Relaxed crystal structures

NpAs2 (P4/nmm), relaxed in r2SCAN:
{"group": "P4/nmm", "origin": 2, "cell": {"a": 3.997, "c": 8.226}, "sites": [["Np", "2c", 0.25, 0.25, 0.2848], ["As", "2a", 0.75, 0.25, 0], ["As", "2c", 0.25, 0.25, 0.6407]]}

NpSb2 (Cmce), relaxed in r2SCAN:
{"group": "Cmce", "cell": {"a": 6.251, "b": 6.122, "c": 18.065}, "sites": [["Np", "8f", 0, 0.6403, 0.1103], ["Sb", "8e", 0.25, 0.3765, 0.25], ["Sb", "8f", 0, 0.1377, 0.0641]]}

NpTe2 (P4/nmm), relaxed in r2SCAN:
{"group": "P4/nmm", "origin": 2, "cell": {"a": 4.5, "c": 9.058}, "sites": [["Np", "2c", 0.25, 0.25, 0.2716], ["Te", "2a", 0.75, 0.25, 0], ["Te", "2c", 0.25, 0.25, 0.6334]]}

NpTe2 (Immm), relaxed in r2SCAN:
{"group": "Immm", "cell": {"a": 4.335, "b": 6.117, "c": 14.503}, "sites": [["Np", "4i", 0, 0, 0.1396], ["Te", "4j", 0.5, 0, 0.2946], ["Te", "4h", 0, 0.252, 0.5]]}

NpBi2 (P21/m), relaxed in r2SCAN:
{"group": "P2_1/m", "cell": {"a": 4.554, "b": 4.629, "c": 9.001, "beta": 104.63}, "sites": [["Np", "2e", 0.099, 0.25, 0.2038], ["Bi", "2e", 0.4339, 0.25, 0.8596], ["Bi", "2e", 0.75, 0.25, 0.502]]}

LaBi2 (Cmcm), no spin, relaxed in r2SCAN:
{"group": "Cmcm", "cell": {"a": 4.681, "b": 17.927, "c": 4.643}, "sites": [["La", "4c", 0, 0.1044, 0.25], ["Bi", "4c", 0, 0.4324, 0.25], ["Bi", "4c", 0, 0.7503, 0.25]]}

NpSe2 (P4/nmm), relaxed in r2SCAN:
{"group": "P4/nmm", "origin": 2, "cell": {"a": 4.158, "c": 8.404}, "sites": [["Np", "2c", 0.25, 0.25, 0.2722], ["Se", "2a", 0.75, 0.25, 0], ["Se", "2c", 0.25, 0.25, 0.6353]]}

NpPo2 (P4/nmm), relaxed in r2SCAN:
{"group": "P4/nmm", "origin": 2, "cell": {"a": 4.656, "c": 9.338}, "sites": [["Np", "2c", 0.25, 0.25, 0.2729], ["Po", "2a", 0.75, 0.25, 0], ["Po", "2c", 0.25, 0.25, 0.6328]]}

NpSn2 (Cmmm), relaxed in r2SCAN:
{"group": "Cmmm", "cell": {"a": 15.614, "b": 4.441, "c": 4.605}, "sites": [["Np", "4g", 0.3523, 0, 0], ["Sn", "4h", 0.1835, 0, 0.5], ["Sn", "2c", 0.5, 0, 0.5], ["Sn", "2a", 0, 0, 0]]}

NpBi2 (Cmce), relaxed in r2SCAN:
{"group": "Cmce", "cell": {"a": 6.495, "b": 6.383, "c": 18.283}, "sites": [["Np", "8f", 0, 0.6444, 0.1071], ["Bi", "8e", 0.25, 0.373, 0.25], ["Bi", "8f", 0, 0.1416, 0.0685]]}

NpBi2 (Cmmm), relaxed in r2SCAN:
{"group": "Cmmm", "cell": {"a": 17.06, "b": 4.696, "c": 4.596}, "sites": [["Np", "4g", 0.3553, 0, 0], ["Bi", "4h", 0.1811, 0, 0.5], ["Bi", "2c", 0.5, 0, 0.5], ["Bi", "2a", 0, 0, 0]]}

LaBi2 (Pnnm), no spin, relaxed in r2SCAN:
{"group": "Pnnm", "cell": {"a": 4.713, "b": 18.07, "c": 4.603}, "sites": [["La", "4g", 0.2082, 0.1043, 0], ["Bi", "4g", 0.1996, 0.4332, 0], ["Bi", "4g", 0.3075, 0.751, 0]]}
